Relaxed structures: amorphous Si58H42 at 1.839 g/cm³

A learned potential made each cell by melting and quenching, and DFT then relaxed it at 0 K.

A cell of the glass, at a fixed density (H60Si83), relaxed in r2SCAN+rVV10:
143
Lattice="12.9255 0 0 0 12.9255 0 0 0 12.9255" pbc="T T T"
Si 2.05 9.862 0.028
H 8.307 4.493 0.109
Si 3.856 8.427 0.302
H 5.113 2.445 0.386
Si 8.815 1.228 0.65
H 12.58 6.853 0.569
H 0.463 11.808 0.57
Si 0.207 0.347 0.75
Si 7.686 7.674 0.744
Si 10.38 10.536 0.681
Si 2.386 1.078 0.76
H 3.108 7.24 0.797
H 6.82 10.924 0.901
H 6.686 6.587 0.966
H 9.175 9.77 1.098
H 3 12.695 1.194
H 10.123 5.604 1.29
H 4.828 8.837 1.35
H 11.324 2.941 1.551
H 7.219 8.808 1.59
H 2.613 5.379 1.802
H 5.723 0.837 1.87
H 4.93 6.166 1.926
Si 9.581 6.86 1.863
H 10.687 7.844 2
H 0.49 8.323 2.127
Si 0.877 9.773 2.101
H 4.762 11.46 2.135
Si 7.115 1.216 2.235
Si 10.506 1.86 2.19
H 8.358 4.104 2.215
H 5.962 4.162 2.345
H 3.966 3.209 2.437
H 12.831 5.959 2.619
Si 11.742 10.873 2.575
Si 2.798 2.347 2.744
Si 3.685 5.913 2.686
Si 12.071 0.243 2.818
Si 7.171 3.473 2.852
H 8.012 11.248 3.033
H 9.069 6.572 3.24
H 9.856 2.452 3.391
H 11.066 4.568 3.466
Si 4.226 11.448 3.519
H 4.002 4.862 3.681
Si 2.533 9.853 3.743
H 11.063 10.107 3.667
Si 7.977 12.564 3.73
Si 12.4 5.147 3.792
Si 1.027 3.284 4.147
Si 2.983 7.581 4.141
H 9.371 12.921 4.111
Si 3.694 0.721 4.258
H 5.326 10.962 4.402
H 1.598 7.1 4.481
H 6.7 8.328 4.598
Si 0.152 1.115 4.746
H 5.001 1.274 4.741
H 7.17 12.45 4.963
Si 7.535 3.608 5.122
H 8.915 3.056 5.253
H 4.706 3.753 5.344
H 8.875 10.604 5.36
Si 11.829 6.616 5.688
H 6.635 2.691 5.864
Si 6.468 7.612 5.891
Si 1.702 10.022 5.892
Si 2.134 0.474 5.998
Si 4.197 6.962 6.066
Si 12.551 11.025 6.087
Si 7.67 5.661 6.211
Si 11.427 8.944 6.181
H 5.909 12.303 6.241
Si 11.419 1.679 6.282
Si 1.786 3.958 6.298
Si 4.021 4.642 6.324
H 1.688 8.619 6.414
H 8.123 1.065 6.559
Si 9.334 9.969 6.632
Si 9.943 5.697 6.737
Si 9.44 0.926 7.232
Si 11.097 3.774 7.197
Si 2.889 11.499 7.197
Si 0.069 5.214 7.283
Si 5.156 12.072 7.501
H 5.617 2.164 7.556
H 7.094 5.378 7.559
Si 7.521 8.865 7.591
Si 1.805 2.05 7.665
H 4.587 4.309 7.665
Si 9.898 11.783 8.125
Si 12.664 1.139 8.224
Si 3.312 7.322 8.208
Si 11.936 8.173 8.303
Si 12.269 11.746 8.357
Si 5.243 1.19 8.625
Si 6.096 10.325 8.687
Si 9.866 2.605 8.853
H 7.113 4.113 8.857
Si 10.358 6.506 8.939
Si 1.316 8.427 8.946
H 11.145 9.435 9.041
H 5.794 5.871 9.169
H 2.115 4.424 9.282
Si 2.449 10.467 9.273
Si 4.305 9.087 9.373
Si 3.245 2.002 9.504
Si 0.827 5.13 9.5
Si 8.478 7.784 9.467
Si 4.451 5.985 9.827
Si 7.965 3.426 9.864
Si 11.649 1.951 10.158
Si 9.961 9.421 10.207
Si 9.055 11.55 10.308
Si 6.652 1.593 10.419
Si 12.6 11.329 10.717
Si 3.844 3.901 10.758
Si 1.198 7.033 10.774
Si 7.041 10.562 10.793
H 7.482 0.466 10.91
Si 12.421 3.945 10.984
Si 10.874 5.673 11.08
Si 4.937 7.823 11.235
Si 1.922 11.482 11.266
Si 2.977 0.643 11.423
Si 7.238 8.273 11.409
H 4.404 0.2 11.497
H 2.444 6.77 11.543
H 6.949 5.853 11.59
H 2.741 4.16 11.736
Si 11.773 0.321 11.779
H 9.607 5.483 11.821
Si 7.388 4.464 11.88
Si 11.526 9.468 11.88
Si 5.605 2.964 12.003
Si 12.252 7.271 12.102
H 1.25 8.847 12.189
H 0.222 3.826 12.291
Si 9.743 12.406 12.382
H 8.731 2.35 12.593
Si 6.036 11.452 12.68
H 4.638 10.961 12.778
H 6.049 12.924 12.752

A cell of the glass, at a fixed density (H60Si83), relaxed in r2SCAN+rVV10:
143
Lattice="12.9255 0 0 0 12.9255 0 0 0 12.9255" pbc="T T T"
H 5.008 4.19 0.036
Si 12.225 0.904 0.051
Si 1.472 0.022 0.175
H 7.165 4.875 0.197
H 1.901 9.11 0.234
H 12.263 2.371 0.323
H 6.671 2.948 0.536
Si 6.705 6.25 0.541
H 9.739 3.777 0.622
H 4.15 7.951 0.581
H 8.677 8.36 0.566
H 2.306 1.019 0.875
Si 5.898 1.759 0.959
H 1.403 11.706 1.015
H 7.625 9.98 1.131
Si 7.481 0.064 1.157
Si 1.893 3.749 1.267
H 4.241 9.861 1.293
H 0.43 4.005 1.412
Si 4.616 6.842 1.46
Si 11.088 10.411 1.709
H 3.75 12.805 1.86
Si 11.341 12.723 1.956
Si 9.972 3.899 2.09
Si 11.984 6.944 2.144
H 9.67 10.174 2.125
Si 7.025 10.894 2.137
H 2.129 9.536 2.325
Si 3.024 5.449 2.406
Si 7.888 7.12 2.373
H 11.171 3.124 2.482
H 7.204 4.573 2.53
H 8.184 8.572 2.499
Si 4.847 10.237 2.595
Si 9.207 0.343 2.753
H 7.293 2.242 2.812
Si 9.92 6.112 2.793
H 2.131 1.006 2.89
Si 2.689 2.373 2.944
Si 5.019 2.409 3.007
Si 8.002 3.494 3.175
Si 12.195 8.99 3.199
Si 3.804 12.188 3.219
Si 5.853 6.932 3.457
H 9.359 1.554 3.615
H 0.089 1.756 3.619
Si 4.938 4.725 3.607
Si 1.419 9.662 3.636
Si 12.705 0.304 3.797
H 12.542 4.203 3.807
Si 12.619 5.683 3.991
Si 8.324 11.517 4.029
Si 1.709 11.888 4.267
Si 1.921 6.065 4.404
Si 4.784 8.78 4.386
Si 5.13 0.642 4.555
Si 10.568 6.241 5.041
Si 2.6 8.185 4.986
Si 2.25 2.748 5.182
Si 11.043 8.673 5.242
Si 7.648 3.65 5.476
Si 9.974 10.832 5.521
Si 6.699 12.185 5.58
H 4.272 1.024 5.698
H 1.367 1.644 5.659
H 7.954 8.411 5.671
Si 11.447 0.119 5.764
Si 5.506 4.614 5.848
H 7.535 2.217 5.873
Si 5.491 10.191 6.142
Si 1.953 4.752 6.322
Si 9.644 4.438 6.422
Si 2.115 12.048 6.588
Si 10.992 2.397 6.818
Si 3.791 3.39 6.794
Si 6.993 8.534 6.82
H 2.852 0.39 6.872
H 8.771 1.092 7.116
Si 5.924 6.485 7.182
Si 0.129 3.577 7.273
Si 2.564 8.308 7.307
Si 11.756 8.728 7.454
Si 3.547 10.423 7.488
Si 0.037 12.591 7.537
Si 7.895 12.877 7.512
Si 9.325 11.053 7.743
H 4.891 1.063 8.321
Si 0.599 7.59 8.319
Si 4.092 7.017 8.444
Si 11.55 10.887 8.447
Si 9.32 5.345 8.568
Si 8.307 9.137 8.628
Si 0.571 1.767 8.704
Si 10.087 7.617 8.717
Si 4.291 2.346 8.805
Si 0.199 5.319 8.842
H 3.958 10.818 8.873
Si 7.017 5.539 8.979
H 3.497 5.789 9.043
H 1.519 10.335 9.055
Si 11.252 1.992 9.282
H 1.544 4.96 9.381
H 4.551 7.884 9.57
Si 7.335 0.33 9.748
H 0.627 8.071 9.739
Si 5.893 3.684 9.953
H 12.215 5.379 10.034
H 5.932 0.024 10.147
Si 9.859 3.669 10.123
H 6.953 6.532 10.099
H 10.743 7.745 10.056
Si 2.418 1.797 10.183
H 8.192 12.263 10.436
Si 1.374 10.736 10.482
Si 7.832 2.47 10.572
Si 11.986 11.058 10.705
Si 7.411 9.247 10.78
H 6.118 8.524 10.859
Si 11.135 0.319 10.978
Si 2.601 12.594 11.112
H 2.464 7.784 11.213
H 7.174 10.617 11.305
H 9.73 0.14 11.414
H 1.257 4.452 11.379
H 4.015 12.219 11.409
H 10.248 4.215 11.457
Si 4.456 4.531 11.63
H 4.358 6.018 11.55
Si 2.339 3.546 11.839
H 9.525 6.926 11.803
Si 2.493 9.148 11.796
H 3.904 9.609 11.88
H 7.964 2.236 12.036
H 12.438 7.77 12.023
Si 9.134 8.335 12.085
H 6.79 7.027 12.207
Si 10.678 10.047 12.35
H 12.037 5.401 12.376
H 9.59 11.087 12.409
H 8.034 12.72 12.721
H 4.886 1.448 12.823
H 1.276 6.381 12.895
Si 12.734 6.602 12.902

A cell of the glass, at a fixed density (H60Si83), relaxed in r2SCAN+rVV10:
143
Lattice="12.9255 0 0 0 12.9255 0 0 0 12.9255" pbc="T T T"
H 4.075 3.919 0.006
Si 11.99 9.017 0.171
Si 8.639 3.702 0.348
Si 1.361 4.837 0.402
Si 4.056 7.11 0.373
H 8.902 0.605 0.722
Si 9.942 8.117 0.694
Si 8.821 10.197 0.753
Si 2.632 11.41 0.812
H 2.552 1.734 1.013
Si 0.334 7.266 0.97
H 5.994 11.408 0.965
Si 6.531 10.033 1.132
Si 5.952 1.381 1.324
H 5.963 4.603 1.25
H 3.974 10.948 1.265
Si 7.288 5.291 1.392
Si 11.165 6.202 1.381
Si 8.252 1.736 1.457
Si 10.392 11.796 1.486
H 5.251 2.531 1.938
H 0.341 0.413 1.973
H 5.603 0.194 2.154
H 12.11 2.519 2.236
Si 11.909 10.186 2.188
Si 2.493 4.527 2.342
Si 3.478 6.743 2.535
Si 1.294 10.519 2.538
Si 1.624 8.194 2.72
Si 12.421 1.214 2.898
H 4.542 3.6 3.356
Si 6.198 9.296 3.352
Si 10.475 0.068 3.511
Si 11.425 5.343 3.531
H 2.592 2.105 3.592
Si 8.86 1.767 3.709
Si 7.025 5.565 3.722
H 1.691 11.146 3.831
Si 0.773 4.643 3.89
Si 5.351 7.161 3.86
H 5.228 10.269 3.931
Si 10.548 9.467 4.036
H 0.302 1.478 4.1
H 8.13 11.477 4.092
H 4.889 12.117 4.169
Si 5.7 3.72 4.301
Si 8.228 9.995 4.329
Si 9.978 3.716 4.6
H 0.596 3.389 4.674
H 2.009 0.058 4.788
Si 2.797 1.327 4.842
Si 11.299 7.371 4.8
Si 0.616 7.961 4.828
Si 6.808 1.758 4.931
Si 4.919 0.349 5.104
Si 11.169 11.476 5.211
H 12.664 11.582 5.229
H 3.23 9.822 5.263
Si 1.83 6.101 5.372
H 5.012 4.099 5.577
Si 8.461 5.239 5.554
H 0.847 9.22 5.589
H 11.845 1.48 5.692
Si 4.068 6.798 5.773
H 8.092 9.837 5.807
Si 11.147 2.638 6.338
Si 3.627 8.973 6.423
Si 10.171 6.42 6.59
H 4.973 9.437 6.832
Si 2.124 2.281 6.893
H 9.726 9.112 7.038
Si 7.38 2.277 7.146
H 11 5.285 7.109
H 12.07 8.652 7.275
Si 4.61 12.597 7.325
Si 7.178 4.585 7.432
H 6.608 8.079 7.395
Si 0.103 3.4 7.549
Si 1.261 5.406 7.452
H 4.757 11.137 7.488
Si 10.709 11.692 7.518
Si 9.534 1.514 7.568
Si 5.01 5.581 7.555
H 1.005 10.222 7.743
H 9.693 7.111 7.808
Si 3.221 4.103 7.856
Si 10.932 9.412 7.857
H 9.306 11.645 8.007
H 7.434 12.405 8.038
Si 2.074 9.268 8.15
H 7.293 10.307 8.073
Si 2.601 0.445 8.216
H 1.5 12.367 8.171
H 11.696 12.537 8.243
Si 6.446 0.54 8.423
Si 6.963 8.945 8.556
Si 1.075 7.25 8.825
H 8.173 8.304 9.136
H 10.68 8.846 9.209
H 2.804 0.841 9.639
Si 9.431 2.615 9.565
Si 8.117 4.598 9.588
H 11.108 5.893 9.639
H 12.724 7.472 9.561
H 3.767 11.55 9.615
H 10.974 3.185 9.746
Si 4.736 6.561 9.679
Si 12.637 2.934 9.879
Si 3.325 10.163 9.909
H 12.628 1.441 10.018
Si 2.902 3.864 10.125
H 12.232 10.322 10.144
Si 5.232 8.804 10.154
H 1.742 2.89 10.336
Si 2.496 6.151 10.252
Si 9.912 5.82 10.529
H 7.684 10.469 10.608
Si 6.343 0.051 10.71
H 10.062 10.559 10.689
H 5.901 11.555 10.744
H 9.41 1.885 10.868
Si 6.213 5.168 10.919
H 7.709 0.1 11.312
Si 8.87 9.964 11.341
H 10.565 0.153 11.416
Si 12.625 10.635 11.547
Si 4.663 3.498 11.625
Si 9.025 7.654 11.57
H 1.785 0.83 11.845
Si 1.997 10.281 11.815
H 7.849 3.474 12.02
Si 4.976 1.25 12.142
Si 12.618 3.65 12.169
H 1.937 8.815 12.174
Si 2.036 6.757 12.362
Si 11.48 12.494 12.435
Si 7.091 6.735 12.468
Si 5.651 8.563 12.469
Si 10.599 4.742 12.558
H 12.493 0.59 12.784
H 12.631 2.306 12.799
Si 2.818 0.68 12.913
H 4.658 5.815 12.886

A cell of the glass, at a fixed density (H60Si83), relaxed in r2SCAN+rVV10:
143
Lattice="12.9255 0 0 0 12.9255 0 0 0 12.9255" pbc="T T T"
H 0.952 2.829 0.347
Si 11.813 5.148 0.345
Si 3.869 1.64 0.445
Si 6.264 6.581 0.403
Si 12.124 9.064 0.568
Si 5.931 0.643 0.704
H 1.011 0.427 0.777
Si 7.538 2.347 0.764
Si 2.404 12.832 0.846
Si 9.602 5.482 0.988
Si 11.478 1.174 1.185
Si 12.712 3.164 1.214
H 2.494 4.424 1.154
H 4.736 10.119 1.243
Si 9.167 0.816 1.3
H 7.282 9.483 1.3
Si 10.535 10.709 1.26
Si 3.659 3.597 1.572
Si 12.659 6.863 1.632
Si 1.992 7.474 1.845
H 9.483 4.298 1.908
Si 6.961 8.162 1.926
Si 5.474 5.021 2.009
Si 0.995 9.568 2.019
Si 9.011 7.245 2.419
H 0.302 3.469 2.583
Si 7.073 3.501 2.746
Si 2.229 11.471 2.693
Si 11.71 12.392 2.724
Si 10.006 9.225 2.876
Si 6.089 12.918 2.929
H 5.993 8.41 3.027
H 3.521 10.978 3.212
Si 8.364 12.87 3.324
H 5.379 11.706 3.418
Si 12.18 8.75 3.487
H 10.597 1.856 3.624
H 8.729 11.463 3.593
Si 3.523 2.96 3.758
H 10.714 12.598 3.814
Si 12.03 6.458 3.866
Si 5.652 2.024 3.953
Si 2.748 6.894 3.971
Si 4.308 5.19 4.055
H 9.272 9.62 4.12
Si 0.749 12.552 4.093
Si 9.716 6.263 4.347
H 8.694 0.734 4.547
H 11.63 3.79 4.451
Si 8.588 4.221 4.456
Si 10.485 2.86 4.711
H 3.875 9.862 4.743
Si 1.803 1.713 4.813
H 11.73 9.609 4.881
Si 0.987 5.793 5.043
H 6.276 7.757 4.989
H 4.225 12.662 5.158
Si 3.43 8.635 5.459
H 10.109 11.348 5.547
H 7.208 9.878 5.626
Si 1.339 3.696 6.045
Si 3.284 0.424 6.086
Si 11.209 10.498 6.075
Si 0.434 11.263 6.087
Si 6.386 2.095 6.17
Si 5.131 5.353 6.212
Si 5.419 7.633 6.206
Si 7.184 4.238 6.343
H 7.763 12.111 6.319
H 7.352 1.008 6.443
Si 9.8 6.903 6.558
H 11.801 0.75 6.671
Si 1.48 9.187 6.682
Si 11.004 2.009 6.823
Si 7.314 10.786 6.801
H 2.619 12.263 6.838
Si 0.609 6.988 7.009
Si 3.395 4.076 7.227
H 8.52 6.663 7.288
H 6.208 8.242 7.302
H 0.58 12.114 7.283
Si 4.428 1.979 7.353
Si 12.462 3.673 7.547
H 4.198 11.307 7.489
H 7.847 4.6 7.622
Si 11.562 5.845 7.608
Si 10.563 8.861 7.566
H 1.591 1.212 7.799
H 1.636 6.553 8.019
H 8.211 2.657 8.129
H 10.952 12.021 8.102
Si 5.46 10.942 8.18
H 8.755 0.344 8.29
Si 9.317 1.72 8.4
Si 8.733 9.969 8.443
H 3.089 4.523 8.621
H 4.581 1.65 8.789
H 4.713 7.577 8.841
H 5.167 9.639 8.826
H -0.001 3.456 8.948
Si 1.375 9.569 8.971
Si 1.504 0.706 9.198
H 1.965 10.882 9.32
Si 10.471 11.287 9.327
H 0.409 12.63 9.291
H 6.509 0.71 9.429
Si 11.956 9.419 9.436
H 9.779 4.4 9.501
Si 10.506 5.698 9.668
H 2.096 8.513 9.734
H 6.008 5.886 9.936
Si 5.694 7.348 9.933
Si 5.783 12.444 9.935
H 1.074 1.886 9.98
Si 7.711 8.618 10.055
Si 3.501 0.069 10.293
H 7.013 3.398 10.342
Si 9.946 2.085 10.61
H 0.715 5.55 10.63
H 11.27 2.769 10.761
H 5.052 2.853 10.801
H 2.665 3.172 10.875
Si 9.315 7.225 10.997
Si 12.276 5.881 11.129
Si 10.247 12.746 11.107
H 7.525 1.41 11.25
Si 3.763 2.211 11.173
H 7.383 9.551 11.182
Si 7.912 2.91 11.435
Si 11.55 8.121 11.366
H 0.307 0.834 11.524
H 1.837 10.521 11.683
H 1.614 7.855 11.858
Si 4.825 7.913 12.025
Si 2.968 11.445 11.99
Si 12.229 0.005 12.229
Si 8.108 5.532 12.165
H 2.631 5.699 12.209
Si 6.538 11.817 12.154
H 12.827 11.598 12.531
Si 2.715 7.141 12.57
Si 4.88 10.203 12.68
Si 8.921 11.878 12.802

A cell of the glass, at a fixed density (H60Si82), relaxed in r2SCAN+rVV10:
142
Lattice="12.8747 0 0 0 12.8747 0 0 0 12.8747" pbc="T T T"
H 3.167 5.134 0.026
Si 1.953 8.697 0.017
Si 6.974 0.588 0.053
H 10.542 5.037 0.146
H 9.541 7.24 0.109
H 12.171 1.971 0.215
Si 6.483 4.592 0.202
H 1.327 7.362 0.289
Si 11.216 10.177 0.548
H 3.046 12.011 0.52
Si 1.617 12.45 0.546
Si 9.185 0.764 0.676
H 7.807 5.077 0.685
H 4.948 9.747 0.698
Si 3.838 2.057 1.022
H 11.683 6.781 1.089
Si 0.588 10.318 1.076
Si 3.966 8.761 1.229
H 6.355 0.083 1.307
H 4.641 7.432 1.251
H 4.522 0.79 1.381
Si 12.614 2.475 1.542
H 12.647 3.965 1.497
H 2.029 4.918 1.694
Si 9.735 11.586 1.672
H 8.442 10.848 1.755
Si 1.765 1.465 1.854
Si 5.023 3.888 1.898
H 8.574 8.527 1.901
H 8.392 3.506 2.102
Si 8.982 2.211 2.524
Si 11.183 6.621 2.471
H 10.851 5.179 2.647
H 6.426 10.911 2.623
Si 3.142 4.995 2.666
H 5.864 3.444 3.047
H 3.372 6.41 3.023
Si 9.267 7.844 3.025
H 1.196 6.37 3.215
Si 11.19 1.88 3.283
Si 0.871 9.462 3.285
Si 3.193 9.459 3.333
H 8.22 4.876 3.448
H 3.57 10.899 3.472
Si 10.204 12.633 3.685
H 6.478 6.451 3.777
Si 0.097 7.192 3.789
H 3.918 0.716 3.924
Si 6.599 11.706 3.869
Si 8.024 0.669 4.011
Si 2.565 1.333 3.981
Si 7.923 6.215 4.006
H 5.464 7.82 4.382
H 5.25 12.089 4.359
Si 2.725 3.654 4.51
H 10.121 4.204 4.544
Si 9.55 9.257 4.859
H 5.325 2.25 5.019
Si 4.147 8.133 4.968
Si 0.271 10.84 5.038
H 3.391 6.869 5.156
Si 10.897 11.079 5.174
Si 1.029 0.237 5.304
Si 12.423 2.107 5.292
H 5.75 4.594 5.348
Si 7.549 10.303 5.514
Si 4.754 3.505 5.58
Si 12.448 5.957 5.801
H 6.532 9.236 5.75
Si 0.917 3.978 5.921
Si 10.386 4.695 5.932
H 1.733 8.336 5.871
H 3.33 10.758 6.057
Si 7.331 1.308 6.174
H 5.533 6.732 6.187
H 7.143 2.78 6.301
Si 8.586 6.169 6.269
H 4.33 8.749 6.305
Si 0.923 9.271 6.72
H 5.441 11.619 6.737
Si 9.918 8.015 6.815
Si 10.885 2.614 6.902
Si 9.299 1.002 7.291
Si 6.465 6.429 7.294
H 2.725 6.791 7.252
Si 10.419 11.827 7.301
Si 5.739 0.036 7.422
Si 2.672 10.706 7.401
Si 1.774 0.006 7.46
Si 12.203 7.573 7.499
H 8.158 3.97 7.706
Si 8.189 11.004 7.728
Si 4.225 3.321 7.827
H 9.13 8.778 7.828
H 6.591 7.945 7.897
Si 1.948 3.854 8.106
Si 3.783 1.058 8.199
Si 12.419 12.682 8.288
Si 2.33 6.161 8.543
H 10.751 4.845 8.711
Si 6.581 9.51 8.703
Si 5.649 4.943 8.919
Si 11.642 1.899 8.976
Si 4.266 9.98 8.983
Si 7.834 4.133 9.154
Si 7.269 12.696 9.218
H 10.575 8.721 9.348
Si 0.333 6.775 9.528
H 3.701 8.69 9.479
Si 9.559 0.928 9.631
Si 0.675 2.744 9.928
Si 9.859 5.172 9.865
H 9.785 6.656 9.858
Si 7.642 2.065 10.033
Si 3.991 6.006 10.155
H 7.574 7.022 10.243
H 0.821 10.507 10.248
Si 12.81 11.717 10.297
Si 3.446 0.552 10.441
H 0.413 7.978 10.4
Si 7.576 8.485 10.547
Si 9.814 9.22 10.52
H 4.417 7.228 10.896
Si 4.419 11.347 10.886
Si 0.399 4.814 11
Si 1.243 0.564 11.194
Si 10.824 11.154 11.342
Si 6.639 11.823 11.303
H 2.13 8.832 11.424
H 9.954 12.363 11.408
Si 4.026 2.464 11.641
Si 2.81 4.567 11.574
H 7.523 10.705 11.737
H 10.82 2.984 11.819
Si 11.058 4.444 11.764
Si 6.369 2.573 11.901
H 6.953 8.61 11.89
H 3.633 10.672 11.944
H 11.792 7.347 12.069
H 5.892 5.661 12.225
Si 10.579 8.138 12.41
H 10.102 1.317 12.526

A cell of the glass, at a fixed density (H60Si83), relaxed in r2SCAN+rVV10:
143
Lattice="12.9255 0 0 0 12.9255 0 0 0 12.9255" pbc="T T T"
Si 1.909 10.455 0.012
Si 11.877 12.67 0.106
H 3.781 4.304 0.202
Si 10.073 7.209 0.307
Si 10.249 3.353 0.425
H 5.41 2.338 0.518
Si 0.476 6.075 0.667
Si 5.472 10.123 0.655
Si 11.083 9.244 1.007
H 1.596 5.182 1.099
Si 9.723 12.86 1.063
Si 6.681 1.897 1.162
H 7.855 5.34 1.173
Si 11.208 5.359 1.199
H 7.443 3.137 1.41
H 5.232 5.483 1.427
Si 3.881 0.096 1.521
H 0.566 7.331 1.47
Si 0.528 0.422 1.655
Si 2.407 1.834 1.72
Si 4.895 6.878 1.815
Si 3.428 10.783 1.793
Si 8.486 6.51 1.857
Si 9.38 10.651 1.879
Si 7.208 9.86 2.118
Si 9.846 1.954 2.278
Si 12.087 1.96 2.784
Si 5.807 0.533 2.868
H 1.821 6.74 2.92
Si 6.814 7.716 2.859
H 4.969 4.2 3.079
Si 12.129 9.608 3.11
H 7.373 3.825 3.232
H 0.151 5.159 3.321
Si 10.064 5.505 3.268
Si 0.515 11.572 3.292
Si 3.21 6.781 3.427
H 0.079 8.539 3.683
Si 6.657 11.422 3.68
Si 2.31 2.911 3.829
Si 0.163 3.768 3.844
Si 2.641 10.662 3.973
Si 3.908 4.606 4.051
Si 10.086 10.181 4.094
Si 8.48 4.06 4.2
H 7.956 0.999 4.349
Si 12.653 0.52 4.545
H 5.545 10.849 4.504
H 7.797 11.659 4.609
Si 3.164 8.558 4.993
Si 8.848 1.951 5.073
Si 7.124 7.637 5.141
Si 5.227 0.719 5.193
H 12.51 3.825 5.224
Si 10.725 6.594 5.197
H 12.145 7.015 5.15
Si 1.788 1.252 5.408
Si 9.297 8.421 5.415
Si 3.282 12.388 5.417
Si 7.279 5.416 5.745
Si 10.741 0.838 5.805
H 6.317 12.799 5.788
Si 10.053 11.589 5.943
Si 5.116 4.657 5.992
H 0.285 10.857 6.007
H 2.01 4.749 6.06
Si 5.179 8.386 6.212
H 10.566 5.638 6.334
H 0.331 8.361 6.312
Si 5.51 2.527 6.649
Si 1.682 7.886 6.682
H 3.218 11.656 6.718
H 1.734 1.901 6.755
H 9.46 8.925 6.807
Si 12.025 10.901 6.91
H 4.783 7.175 6.997
Si 7.745 2.108 7.15
H 4.395 5.273 7.137
H 7.828 5.313 7.123
Si 1.509 5.596 7.175
H 0.083 5.244 7.392
H 11.933 9.59 7.606
H 7.755 10.167 7.619
Si 8.685 11.331 7.834
Si 11.324 1.539 7.93
H 12.279 11.956 7.929
H 4.25 12.801 7.855
H 11.081 3.006 7.989
H 8.32 3.215 7.968
H 2.048 8.59 7.951
H 5.564 11.075 8.009
H 1.525 11.248 7.992
H 12.801 1.373 8.074
H 8.972 6.494 8.054
Si 5.519 9.607 8.143
H 2.283 5.28 8.403
Si 7.41 0.284 8.585
H 12.624 7.38 8.65
Si 4.688 2.588 8.827
H 4.043 9.396 8.8
H 9.992 8.499 8.879
Si 5.091 0.33 8.992
H 3.286 3.055 8.977
H 11.619 5.231 9.109
Si 8.942 7.481 9.159
H 9.619 3.932 9.383
Si 1.333 11.202 9.466
H 2.101 1.399 9.571
H 5.596 3.491 9.589
Si 6.991 8.603 9.68
Si 10.028 11.095 9.779
Si 10.474 0.504 9.867
H 4.436 6.848 9.925
Si 10.698 4.636 10.116
Si 12.522 7.871 10.052
Si 3.289 10.084 10.218
Si 12.258 10.164 10.249
Si 1.5 0.395 10.488
Si 8.371 1.251 10.52
H 8.098 2.713 10.462
H 11.252 7.368 10.618
H 1.859 5.76 10.712
Si 5.627 7.059 10.808
Si 4.66 11.889 10.778
H 6.245 5.725 11.005
Si 8.156 10.161 11.043
Si 9.44 6.329 11.142
Si 12.295 1.029 11.181
Si 1.181 6.866 11.449
H 8.193 5.617 11.544
Si 11.788 3.231 11.625
H 3.88 2.236 11.876
H 1.883 3.513 11.873
Si 2.76 8.545 11.872
H 0.064 3.995 12.057
Si 6.53 11.518 12.053
H 8.703 9.311 12.151
Si 2.948 12.545 12.21
Si 12.502 10.488 12.551
Si 7.826 0.432 12.659
Si 3.011 3.095 12.733
H 8.979 3.729 12.655
Si 4.817 8.054 12.754
